Relaxed structures from a DFT study of interstitial O in amorphous InGaZnO4 of low density (5.24 g/cm³)

They can include metastable forms and reference structures, such as a clean host or a free molecule. Learned potentials proposed many of the starting structures, and made any amorphous part.

A periodic cell (Ga24In24O97Zn24), relaxed in r2SCAN:
169
Lattice="13.4297 0 0 0 13.4297 0 0 0 13.4297" pbc="T T T"
In 7.797 5.269 0.016
In 11.508 0.327 0.067
Zn 4.297 5.968 0.069
O 4.132 2.212 0.211
O 8.936 9.771 0.235
O 5.503 10.184 0.163
O 7.005 1.824 0.378
O 12.468 2.409 0.772
O 11.41 7.941 0.768
O 9.959 1.58 1.035
Ga 9.611 11.255 1.178
O 1.96 0.069 1.253
O 1.782 2.988 1.455
O 8.548 6.5 1.455
O 3.512 5.219 1.614
In 9.574 8.241 1.615
O 5.112 12.817 1.628
O 8.011 3.861 1.718
Ga 4.844 10.903 1.652
In 13.26 8.092 1.784
O 12.477 13.161 1.79
Ga 3.55 3.393 2.032
In 0.508 1.303 2.075
Ga 6.747 2.603 2.086
O 3.156 10.645 2.191
O 8.566 12.261 2.257
In 11.122 2.832 2.374
O 10.704 10.418 2.404
Zn 9.297 0.532 2.535
O 1.72 7.7 2.52
Zn 2.856 12.541 2.572
O 5.142 2.919 2.853
Zn 8.854 5.156 2.883
O 6.218 10.692 2.87
Zn 12.405 11.518 2.851
O 10.765 4.717 3.015
O 0.059 9.851 3.003
O 7.534 1.26 3.079
In 6.633 12.773 3.065
In 2.375 5.907 3.269
Zn 2.1 9.462 3.272
O 12.078 7.301 3.411
O 8.734 8.507 3.486
O 0.409 4.943 3.647
O 12.715 2.25 3.666
O 1.697 1.497 3.893
O 2.92 3.875 3.852
O 10.144 1.496 3.981
Ga 12.097 5.548 3.99
Zn 9.675 10.204 4.006
Ga 1.137 3.267 4.228
Ga 6.616 9.754 4.352
O 3.05 12.525 4.432
O 6.208 7.993 4.527
O 12.147 12.603 4.545
O 8.012 5.499 4.6
Ga 11.787 0.962 4.724
Ga 7.946 7.319 4.69
Zn 4.58 3.196 4.832
In 12.693 8.71 4.792
Zn 8.181 1.263 4.979
O 3.341 6.503 4.988
O 2.928 9.322 5.133
O 8.112 10.629 5.142
O 6.661 13.142 5.102
Ga 2.608 0.66 5.261
Zn 4.461 8.07 5.372
O 11.015 9.795 5.398
Zn 3.643 11.121 5.529
O 6.683 2.513 5.566
O 4.183 1.486 5.705
O 5.488 10.474 5.693
O 11.827 5.536 5.827
O 0.347 10.199 5.861
O 1.005 3.61 6.029
O 0.558 7.522 6.009
In 7.536 4.229 6.223
O 8.655 7.868 6.281
In 12.185 11.476 6.295
Ga 6.841 11.646 6.262
Ga 5.797 0.999 6.463
O 11.835 1.401 6.523
Ga 1.621 9.023 6.45
O 4.683 4.338 6.551
Ga 3.523 5.761 6.637
O 1.519 0.688 6.732
O 8.597 0.659 6.746
In 0.316 5.509 6.682
In 9.452 9.783 6.878
O 9.398 3.661 6.958
Zn 10.013 1.871 7.21
In 0.195 2.246 7.334
Zn 10.946 4.636 7.327
O 4.526 7.295 7.274
O 3.028 11.614 7.389
O 10.383 11.614 7.351
O 5.832 12.739 7.419
O 7.143 5.536 7.777
O 2.103 5.687 7.807
O 7.806 10.906 7.811
In 8.851 6.829 8.049
O 12.692 4.072 8.12
O 13.036 11.965 8.111
O 5.699 1.778 8.216
Zn 4.827 3.451 8.221
O 2.06 8.889 8.202
Ga 5.909 6.786 8.316
Ga 4.6 11.696 8.271
In 1.494 12.727 8.292
In 8.926 12.744 8.299
O 10.006 8.58 8.504
Zn 12.005 0 8.612
Zn 1.319 7.223 8.835
O 5.16 10.018 8.761
O 10.357 0.82 8.96
O 7.294 7.868 9.012
O 0.165 1.13 9.084
O 12.961 6.7 9.075
O 10.198 5.709 9.167
In 3.708 8.691 9.442
In 7.088 9.877 9.504
Ga 5.83 0.689 9.68
In 11.297 7.717 9.744
O 4.559 12.707 9.819
O 7.476 13.278 9.759
O 4.42 4.013 9.933
O 5.065 6.939 9.985
In 12.634 4.861 10.056
Zn 3.552 5.645 10.407
O 1.737 12.591 10.384
O 2.407 7.246 10.451
O 9.468 11.717 10.491
Zn 10.606 1.735 10.594
O 11.048 3.623 10.803
O 8.651 10.504 10.839
Zn 0.636 0.775 10.919
Zn 6.838 7.144 10.951
Ga 9.813 5.087 11.108
O 3.548 10.134 11.146
Ga 3.331 12.02 11.065
O 5.71 1.511 11.322
O 6.413 9.042 11.444
O 11.542 8.994 11.392
Ga 8.347 13.027 11.366
O 8.38 6.23 11.544
O 11.377 6.253 11.459
O 12.2 1.06 11.685
O 0.137 4.287 11.793
O 9.255 1.095 11.865
In 4.888 3.356 11.893
Zn 10.387 10.347 12.025
O 1.731 1.735 12.149
O 3.212 4.819 12.198
Zn 2.027 7.576 12.317
Ga 4.702 9.221 12.297
Zn 12.262 2.999 12.378
O 9.109 3.906 12.534
Ga 12.046 7.612 12.538
O 7.226 12.34 12.607
O 3.817 12.89 12.595
O 5.87 5.016 12.798
Zn 7.289 10.365 12.79
In 1.696 3.686 12.949
O 3.837 7.754 12.916
In 5.71 0.296 13.14
O 0.364 7.634 13.136
Ga 8.706 2.252 13.224
O 10.493 11.95 13.152
Ga 2.837 0.871 13.313

A periodic cell (Ga24In24O97Zn24), relaxed in HSE06:
169
Lattice="13.4297 0 0 0 13.4297 0 0 0 13.4297" pbc="T T T"
In 7.769 5.243 0
In 11.553 0.335 0.1
O 4.203 2.106 0.109
Zn 4.287 5.951 0.082
O 8.933 9.804 0.247
O 5.522 10.135 0.175
O 7.031 1.8 0.392
O 12.514 2.426 0.795
O 11.379 7.955 0.785
O 9.998 1.616 1.012
Ga 9.623 11.272 1.189
O 1.985 0.079 1.264
O 1.854 2.973 1.417
O 8.524 6.488 1.413
In 9.51 8.233 1.559
Ga 4.879 10.891 1.647
O 5.124 12.8 1.629
O 7.965 3.879 1.716
O 3.516 5.266 1.667
In 13.23 8.12 1.794
O 12.526 13.188 1.807
In 0.551 1.317 2.087
Ga 6.726 2.606 2.074
Ga 3.525 3.463 2.112
O 3.196 10.635 2.202
O 8.555 12.324 2.189
In 11.165 2.834 2.382
O 10.705 10.482 2.435
Zn 9.277 0.593 2.501
O 1.686 7.709 2.514
Zn 2.903 12.533 2.561
O 5.121 2.925 2.842
Zn 8.852 5.156 2.859
O 6.25 10.695 2.866
Zn 12.404 11.542 2.873
O 10.771 4.709 3.01
O 0.051 9.855 3.017
In 6.654 12.776 3.045
O 7.517 1.281 3.087
In 2.338 5.941 3.286
Zn 2.098 9.467 3.256
O 12.103 7.302 3.428
O 8.773 8.463 3.466
O 0.401 4.939 3.64
O 12.735 2.249 3.678
O 1.707 1.529 3.904
O 2.899 3.908 3.889
O 10.168 1.502 3.958
Ga 12.092 5.551 3.992
Zn 9.694 10.145 4.017
Ga 1.119 3.279 4.256
Ga 6.61 9.76 4.354
O 3.003 12.524 4.435
O 6.225 8 4.524
O 8.029 5.501 4.596
O 12.156 12.61 4.582
Ga 11.793 0.966 4.73
Ga 7.959 7.319 4.691
In 12.699 8.707 4.803
Zn 4.572 3.204 4.854
Zn 8.173 1.258 4.977
O 3.32 6.507 4.99
O 2.919 9.316 5.134
O 8.117 10.602 5.143
O 6.677 13.134 5.086
Ga 2.605 0.665 5.261
Zn 4.462 8.057 5.358
O 11.022 9.776 5.424
Zn 3.624 11.12 5.521
O 6.699 2.523 5.596
O 4.199 1.468 5.668
O 5.483 10.488 5.675
O 11.834 5.528 5.828
O 0.337 10.179 5.884
O 0.982 3.623 6.047
O 0.548 7.517 6.02
In 7.586 4.229 6.213
Ga 6.848 11.641 6.246
O 8.675 7.858 6.281
In 12.182 11.457 6.305
Ga 5.794 0.992 6.45
O 11.854 1.423 6.525
Ga 1.622 9.009 6.455
O 4.629 4.325 6.571
Ga 3.503 5.765 6.636
O 8.648 0.628 6.718
In 0.307 5.514 6.694
O 1.558 0.732 6.761
In 9.455 9.77 6.891
O 9.418 3.657 6.971
Zn 10.026 1.864 7.218
O 4.537 7.276 7.244
Zn 10.958 4.645 7.344
In 0.2 2.26 7.35
O 3.027 11.626 7.386
O 10.399 11.578 7.39
O 5.831 12.73 7.394
O 7.152 5.542 7.744
O 2.083 5.702 7.803
O 7.807 10.903 7.801
O 12.703 4.09 8.148
In 8.842 6.837 8.056
O 13.052 11.989 8.087
O 5.678 1.756 8.201
Zn 4.794 3.421 8.228
O 2.077 8.873 8.201
Ga 5.905 6.774 8.293
Ga 4.601 11.694 8.254
In 1.502 12.737 8.278
In 8.94 12.736 8.278
O 10 8.57 8.514
Zn 12.017 0.016 8.602
O 5.141 10.015 8.755
Zn 1.314 7.224 8.857
O 10.358 0.806 8.968
O 7.278 7.867 8.992
O 0.161 1.144 9.087
O 12.953 6.715 9.135
O 10.186 5.723 9.171
In 3.704 8.686 9.456
In 7.062 9.87 9.479
Ga 5.843 0.671 9.659
O 7.494 13.263 9.717
In 11.282 7.72 9.759
O 4.568 12.694 9.806
O 4.396 3.994 9.941
O 5.053 6.927 9.951
In 12.62 4.872 10.079
Zn 3.557 5.641 10.438
O 1.748 12.583 10.357
O 2.408 7.25 10.468
Zn 10.6 1.731 10.605
O 9.412 11.653 10.57
O 11.041 3.634 10.814
O 8.57 10.483 10.846
Zn 0.633 0.758 10.913
Zn 6.828 7.152 10.932
Ga 3.336 12.002 11.047
Ga 9.801 5.092 11.115
O 3.547 10.118 11.148
O 5.774 1.509 11.285
O 6.38 9.029 11.421
O 11.524 9.006 11.392
Ga 8.301 13.038 11.352
O 8.346 6.202 11.532
O 11.35 6.272 11.479
O 12.193 1.067 11.71
O 9.229 1.087 11.847
O 0.138 4.284 11.796
In 4.899 3.327 11.871
Zn 10.44 10.426 11.999
O 1.716 1.709 12.155
O 3.217 4.787 12.219
Zn 2.003 7.619 12.326
Ga 4.698 9.205 12.307
Zn 12.26 3.003 12.393
O 9.093 3.9 12.529
Ga 12.018 7.637 12.554
O 7.175 12.352 12.576
O 3.813 12.855 12.579
O 5.851 4.983 12.801
Zn 7.288 10.375 12.759
In 1.701 3.653 12.919
O 3.822 7.744 12.919
In 5.687 0.326 13.127
O 0.333 7.688 13.147
Ga 8.711 2.242 13.209
O 10.556 11.962 13.192
Ga 2.842 0.842 13.296

A periodic cell (Ga24In24O97Zn24, charge -1, net moment 1 μB), relaxed in r2SCAN:
169
Lattice="13.4297 0 0 0 13.4297 0 0 0 13.4297" pbc="T T T"
In 11.423 0.288 0.015
In 7.772 5.218 0.035
Zn 4.263 5.973 0.065
O 5.454 10.26 0.127
O 4.075 2.288 0.236
O 6.967 1.847 0.378
O 8.716 9.712 0.437
O 12.438 2.424 0.748
O 11.369 7.913 0.772
O 9.928 1.563 1.027
Ga 9.566 11.191 1.115
O 1.98 0.085 1.269
O 1.736 3.021 1.479
O 8.509 6.458 1.47
O 3.523 5.213 1.629
In 9.521 8.203 1.613
O 5.126 12.837 1.641
Ga 4.832 10.93 1.651
O 12.465 13.155 1.716
O 7.974 3.858 1.766
In 13.231 8.098 1.772
In 0.482 1.305 2.029
Ga 3.542 3.379 2.02
Ga 6.735 2.578 2.107
O 3.141 10.663 2.191
In 11.093 2.837 2.341
O 8.595 12.222 2.283
O 10.72 10.441 2.365
Zn 9.314 0.494 2.534
O 1.698 7.686 2.514
Zn 2.85 12.557 2.605
Zn 12.384 11.52 2.801
O 5.124 2.884 2.867
Zn 8.83 5.148 2.915
O 6.176 10.681 2.896
O 10.75 4.713 3.026
O 0.06 9.85 2.995
O 7.546 1.239 3.084
In 6.663 12.744 3.069
In 2.363 5.893 3.268
Zn 2.097 9.455 3.252
O 12.088 7.297 3.415
O 8.794 8.472 3.525
O 12.721 2.264 3.611
O 0.407 4.943 3.68
O 1.682 1.466 3.895
O 2.911 3.856 3.854
O 10.158 1.49 3.952
Ga 12.088 5.546 3.993
Zn 9.689 10.213 3.966
Ga 1.127 3.241 4.218
Ga 6.608 9.766 4.382
O 6.222 7.999 4.535
O 3.071 12.52 4.46
O 12.202 12.614 4.503
O 8 5.506 4.632
Ga 11.813 0.968 4.671
Ga 7.962 7.327 4.718
Zn 4.572 3.171 4.836
In 12.705 8.716 4.788
Zn 8.175 1.245 4.984
O 3.349 6.482 4.981
O 2.943 9.32 5.121
O 8.123 10.631 5.132
O 6.665 13.131 5.115
Ga 2.605 0.657 5.275
Zn 4.465 8.054 5.358
O 11.034 9.811 5.377
O 6.678 2.505 5.573
Zn 3.664 11.117 5.559
O 5.508 10.477 5.741
O 4.176 1.482 5.755
O 11.831 5.544 5.832
O 0.367 10.201 5.868
O 0.999 3.572 6.028
O 0.568 7.518 6.011
In 7.518 4.227 6.242
O 8.664 7.89 6.308
In 12.216 11.508 6.271
Ga 6.878 11.652 6.297
O 11.847 1.434 6.447
Ga 1.64 9.016 6.443
Ga 5.81 0.991 6.489
O 4.698 4.318 6.566
Ga 3.545 5.748 6.635
O 1.503 0.658 6.735
In 0.33 5.483 6.662
O 8.594 0.669 6.761
O 9.398 3.677 6.928
In 9.475 9.814 6.863
Zn 10.04 1.89 7.139
In 0.168 2.216 7.339
Zn 10.939 4.655 7.335
O 4.546 7.285 7.251
O 10.397 11.666 7.264
O 3.051 11.602 7.428
O 5.845 12.737 7.442
O 7.152 5.55 7.791
O 2.114 5.673 7.792
O 7.848 10.917 7.83
O 12.691 4.065 8.119
In 8.844 6.864 8.076
O 13.032 11.94 8.134
Zn 4.83 3.415 8.238
O 2.101 8.876 8.19
O 5.752 1.766 8.252
Ga 5.915 6.8 8.322
Ga 4.632 11.681 8.303
In 1.494 12.713 8.309
In 8.998 12.775 8.338
O 9.985 8.643 8.546
Zn 11.989 13.361 8.733
Zn 1.343 7.215 8.815
O 5.213 10.016 8.813
O 10.425 0.956 8.877
O 0.175 1.095 9.091
O 10.22 5.731 9.142
O 12.982 6.695 9.064
O 7.287 7.875 9.052
In 3.733 8.7 9.465
In 7.159 9.897 9.571
Ga 5.904 0.657 9.715
In 11.32 7.719 9.707
O 4.589 12.698 9.848
O 7.52 13.201 9.814
O 4.373 3.984 9.937
O 5.04 6.904 9.97
In 12.617 4.865 10.05
O 9.991 12.144 10.306
Zn 3.525 5.633 10.402
O 1.747 12.591 10.402
O 2.402 7.254 10.453
Zn 10.544 1.72 10.598
O 11.021 3.636 10.803
Zn 0.634 0.774 10.934
Zn 6.801 7.112 10.983
O 8.462 10.606 11.042
Ga 9.809 5.092 11.133
Ga 3.344 12.024 11.08
O 3.511 10.134 11.159
O 5.692 1.51 11.338
O 11.529 9.058 11.317
Ga 8.496 12.786 11.366
O 8.358 6.193 11.55
O 11.361 6.297 11.453
O 6.32 8.961 11.475
Zn 10.436 10.608 11.498
O 12.182 1.05 11.665
O 0.129 4.259 11.768
O 9.244 1.023 11.867
In 4.868 3.355 11.899
O 1.724 1.719 12.174
O 3.18 4.828 12.199
Zn 1.977 7.608 12.302
Ga 4.652 9.216 12.332
Zn 12.236 2.983 12.357
O 9.087 3.867 12.546
Ga 11.98 7.71 12.518
O 3.84 12.905 12.606
Zn 7.273 10.332 12.748
O 7.308 12.354 12.702
O 5.847 5.042 12.771
In 1.678 3.675 12.956
O 3.768 7.766 12.964
In 5.771 0.248 13.122
O 0.311 7.723 13.107
O 10.408 11.909 13.071
Ga 8.676 2.187 13.182
Ga 2.863 0.877 13.327

A periodic cell (Ga24In24O97Zn24, charge -1, net moment 1 μB), relaxed in HSE06:
169
Lattice="13.4297 0 0 0 13.4297 0 0 0 13.4297" pbc="T T T"
In 11.457 0.282 0.043
In 7.748 5.198 0.013
Zn 4.252 5.974 0.067
O 5.466 10.229 0.148
O 4.089 2.284 0.221
O 6.985 1.821 0.391
O 8.748 9.731 0.424
O 12.456 2.432 0.774
O 11.35 7.92 0.791
O 9.957 1.576 1.016
Ga 9.584 11.203 1.141
O 1.995 0.103 1.282
O 8.483 6.445 1.429
O 1.757 3.014 1.45
O 3.522 5.223 1.637
In 9.476 8.181 1.57
O 5.15 12.831 1.635
O 7.952 3.861 1.746
Ga 4.85 10.933 1.654
O 12.505 13.166 1.727
In 13.216 8.105 1.783
In 0.501 1.318 2.04
Ga 3.543 3.393 2.014
Ga 6.729 2.576 2.104
O 3.161 10.655 2.193
O 8.573 12.268 2.226
In 11.121 2.826 2.36
O 10.719 10.493 2.406
Zn 9.301 0.53 2.521
O 1.681 7.675 2.501
Zn 2.835 12.533 2.608
Zn 12.39 11.534 2.828
O 5.123 2.902 2.857
Zn 8.828 5.142 2.887
O 6.183 10.694 2.906
O 10.753 4.699 3.023
O 0.057 9.839 3.004
O 7.54 1.253 3.096
In 6.676 12.752 3.061
Zn 2.1 9.439 3.236
In 2.344 5.888 3.251
O 12.116 7.288 3.427
O 8.837 8.416 3.505
O 12.73 2.253 3.628
O 0.401 4.929 3.656
O 2.898 3.857 3.837
O 1.675 1.474 3.909
O 10.182 1.483 3.949
Ga 12.09 5.537 3.989
Zn 9.705 10.143 3.987
Ga 1.125 3.247 4.222
Ga 6.592 9.777 4.393
O 6.233 8.007 4.512
O 3.016 12.505 4.471
O 12.208 12.612 4.542
O 8.008 5.503 4.62
Ga 11.823 0.965 4.696
Ga 7.964 7.323 4.713
Zn 4.553 3.182 4.83
In 12.709 8.701 4.797
Zn 8.175 1.232 4.995
O 3.322 6.467 4.962
O 2.939 9.307 5.119
O 8.125 10.601 5.134
O 6.686 13.122 5.104
Ga 2.61 0.659 5.273
Zn 4.46 8.021 5.318
O 11.039 9.777 5.405
O 6.712 2.506 5.617
Zn 3.648 11.109 5.565
O 4.206 1.46 5.691
O 5.504 10.493 5.74
O 11.846 5.531 5.827
O 0.356 10.173 5.882
O 0.996 3.595 6.025
O 0.559 7.512 6.025
In 7.573 4.226 6.232
O 8.663 7.878 6.305
In 12.211 11.474 6.28
Ga 6.886 11.652 6.289
Ga 1.642 9 6.444
Ga 5.806 0.994 6.484
O 11.88 1.44 6.473
O 4.638 4.296 6.566
Ga 3.526 5.746 6.62
O 8.649 0.625 6.744
In 0.33 5.489 6.663
O 1.577 0.722 6.779
O 9.428 3.674 6.936
In 9.471 9.796 6.878
Zn 10.047 1.881 7.161
O 4.566 7.257 7.194
In 0.201 2.247 7.345
O 10.415 11.617 7.308
Zn 10.959 4.666 7.35
O 3.057 11.613 7.437
O 5.845 12.738 7.421
O 7.157 5.553 7.759
O 2.102 5.691 7.785
O 7.847 10.916 7.824
O 12.717 4.09 8.138
In 8.838 6.862 8.075
O 13.064 11.996 8.084
O 5.706 1.755 8.246
Zn 4.789 3.405 8.238
O 2.123 8.861 8.184
Ga 5.913 6.8 8.289
Ga 4.641 11.689 8.297
In 1.518 12.738 8.303
In 9.011 12.758 8.333
O 9.996 8.609 8.531
Zn 12.028 0.006 8.649
Zn 1.339 7.219 8.833
O 5.201 10.023 8.823
O 10.421 0.931 8.897
O 7.278 7.874 9.029
O 0.192 1.14 9.093
O 10.211 5.739 9.14
O 12.98 6.713 9.14
In 3.724 8.719 9.486
In 7.145 9.888 9.557
Ga 5.889 0.669 9.713
In 11.303 7.719 9.731
O 4.59 12.7 9.843
O 7.516 13.237 9.775
O 4.358 3.985 9.943
O 5.025 6.915 9.924
In 12.609 4.87 10.07
O 9.907 12.102 10.343
Zn 3.527 5.646 10.412
O 1.755 12.598 10.387
O 2.404 7.278 10.467
Zn 10.549 1.718 10.608
O 11.017 3.644 10.808
Zn 0.633 0.775 10.934
Zn 6.79 7.122 10.957
O 8.455 10.575 11
Ga 9.799 5.091 11.136
Ga 3.347 12.033 11.077
O 3.516 10.145 11.173
O 5.692 1.519 11.336
O 11.506 9.047 11.335
Ga 8.442 12.837 11.342
O 8.325 6.161 11.527
O 11.33 6.3 11.474
O 6.302 8.955 11.465
Zn 10.405 10.591 11.576
O 12.18 1.057 11.697
O 0.12 4.262 11.78
O 9.221 1.037 11.857
In 4.854 3.355 11.889
O 1.731 1.719 12.172
O 3.17 4.823 12.202
Zn 1.96 7.642 12.312
Ga 4.654 9.214 12.342
Zn 12.229 2.99 12.38
O 9.079 3.866 12.545
Ga 11.962 7.709 12.538
O 7.266 12.357 12.649
O 3.839 12.92 12.599
Zn 7.277 10.338 12.746
O 5.828 5.024 12.771
In 1.676 3.668 12.938
O 3.758 7.772 12.967
In 5.763 0.261 13.12
O 0.289 7.743 13.123
O 10.457 11.909 13.112
Ga 8.683 2.188 13.19
Ga 2.865 0.886 13.332

A periodic cell (Ga24In24O97Zn24, charge -1, net moment 1 μB), relaxed in HSE06:
169
Lattice="13.4297 0 0 0 13.4297 0 0 0 13.4297" pbc="T T T"
In 11.525 0.388 0.077
In 7.609 5.276 0.144
O 3.908 2.54 0.159
Zn 4.157 6.162 0.235
O 6.969 1.836 0.423
O 8.741 9.795 0.524
O 12.442 2.393 0.731
O 11.373 8.002 0.696
O 9.932 1.619 1.091
Ga 9.614 11.287 1.094
O 2.217 0.222 1.364
O 1.684 3.187 1.407
O 8.563 6.507 1.42
Ga 4.97 10.734 1.518
O 5.261 12.667 1.532
In 9.559 8.249 1.586
O 12.691 13.179 1.644
In 13.271 8.118 1.678
O 7.655 4.027 1.903
O 3.721 5.321 1.853
In 0.621 1.38 1.99
Ga 3.462 3.494 1.956
Ga 6.668 2.551 2.135
O 3.298 10.623 2.174
In 11.171 2.859 2.344
O 10.8 10.557 2.324
O 8.682 12.23 2.389
O 1.696 7.671 2.547
Zn 9.32 0.546 2.586
Zn 3.08 12.522 2.565
Zn 12.497 11.556 2.734
O 4.967 2.673 2.758
Zn 8.902 5.189 2.835
O 6.267 10.516 2.81
O 10.817 4.751 2.933
O 0.133 9.858 2.919
In 6.734 12.609 2.996
O 7.513 1.238 3.1
Zn 2.172 9.44 3.198
O 12.111 7.366 3.336
In 2.419 5.964 3.397
O 8.867 8.487 3.507
O 12.826 2.308 3.578
O 0.448 5.014 3.719
O 1.754 1.535 3.92
O 10.29 1.53 3.9
O 2.879 3.903 3.864
Ga 12.124 5.622 3.923
Zn 9.716 10.274 3.906
Ga 1.094 3.286 4.248
Ga 6.627 9.751 4.402
O 12.307 12.637 4.444
O 3.141 12.557 4.452
Ga 11.919 0.983 4.604
Zn 4.351 2.877 4.573
O 8.164 5.545 4.587
Ga 8.073 7.362 4.746
O 6.302 7.991 4.708
In 12.721 8.791 4.702
Zn 7.947 1.087 5.004
O 6.697 13.001 4.982
O 3.452 6.455 5.137
O 8.145 10.613 5.13
O 2.967 9.299 5.156
Ga 2.535 0.612 5.3
O 11.068 9.908 5.368
Zn 4.529 8.071 5.566
Zn 3.647 11.113 5.565
O 11.823 5.578 5.741
O 5.516 10.519 5.714
O 6.712 2.416 5.79
O 0.378 10.246 5.821
O 4.059 1.578 5.891
O 0.522 7.552 5.952
O 0.972 3.604 6.055
In 7.753 4.157 6.079
In 12.24 11.58 6.216
O 8.866 7.97 6.277
Ga 6.874 11.695 6.282
O 11.95 1.354 6.391
Ga 1.597 9.017 6.43
O 8.806 0.389 6.643
O 1.433 0.645 6.734
In 0.254 5.519 6.657
Ga 5.602 1.271 6.813
O 9.537 3.479 6.759
Ga 3.442 5.842 6.84
In 9.469 9.919 6.816
Zn 10.195 1.754 7.09
O 10.312 11.873 7.12
Zn 10.888 4.716 7.218
O 4.76 4.661 7.3
In 0.154 2.241 7.358
O 3.071 11.792 7.391
O 5.898 12.941 7.405
O 7.38 5.542 7.47
O 4.49 7.364 7.546
O 1.948 5.704 7.837
O 7.804 10.941 7.824
O 12.615 4.054 8.088
In 8.767 6.997 8.052
O 12.964 11.905 8.123
Ga 5.815 6.182 8.177
O 2.054 8.932 8.179
Ga 4.639 11.896 8.272
In 1.42 12.709 8.304
O 5.639 1.94 8.543
O 5.146 10.192 8.628
In 8.986 12.673 8.566
O 10.372 5.947 8.726
O 9.9 8.917 8.69
Zn 11.947 13.308 8.846
O 10.383 0.939 8.87
Zn 4.657 3.576 8.882
Zn 1.404 7.264 8.935
O 7.05 7.625 8.95
O 0.114 1.08 9.075
O 13.061 6.692 9.155
In 3.8 8.799 9.343
In 6.944 9.654 9.412
In 11.34 7.684 9.514
Ga 6.006 0.684 9.856
O 5.42 5.548 9.871
O 4.625 12.813 9.857
In 12.491 4.856 10.001
O 7.599 13.256 9.959
O 9.957 11.998 10.338
O 2.682 7.309 10.399
O 1.764 12.689 10.364
Zn 10.498 1.801 10.549
O 3.65 3.593 10.505
Zn 3.552 5.572 10.6
Zn 9.991 10.098 10.626
O 10.867 3.71 10.815
Zn 6.634 6.799 10.821
Zn 0.609 0.819 10.915
O 5.465 8.428 10.862
O 8.116 9.835 11.015
O 11.493 8.981 11.119
O 3.444 10.277 11.094
Ga 3.347 12.113 11.054
O 11.265 6.271 11.446
O 5.847 1.536 11.467
Ga 9.793 5.074 11.531
O 12.125 1.086 11.631
O 0.132 4.146 11.588
O 8.243 6.063 11.601
Ga 8.838 12.819 11.595
O 9.181 1.211 11.827
In 5.037 3.329 12.018
Ga 4.443 9.173 12.219
O 1.587 1.666 12.3
Zn 12.29 2.963 12.328
Zn 1.964 7.323 12.314
O 2.731 5.431 12.434
Ga 11.936 7.754 12.424
O 3.919 13.03 12.551
Zn 7.365 10.294 12.713
O 7.435 12.283 12.659
In 1.76 3.688 12.773
O 9.144 3.959 12.921
O 5.694 5.103 12.858
O 0.258 7.722 13.027
In 5.919 0.128 13.09
O 10.174 12.314 13.127
O 3.59 7.947 13.216
Ga 2.919 0.942 13.302
Ga 8.695 2.211 13.262
O 5.535 10.108 13.352
